Relaxed structures from a DFT study of ZnI2 (I41/acd)

They can include metastable forms and reference structures, such as a clean host or a free molecule. Learned potentials proposed many of the starting structures, and made any amorphous part.

A crystal (ZnI2), relaxed in rev-vdW-DF2:
{"group": "I4_1/acd", "origin": 2, "cell": {"a": 12.28, "c": 23.775}, "sites": [["I", "16d", 0, 0.25, 0.0052], ["I", "16e", 0.2413, 0, 0.25], ["I", "32g", 0.0097, 0.0015, 0.6244], ["Zn", "32g", 0.1138, 0.1247, 0.3129]]}
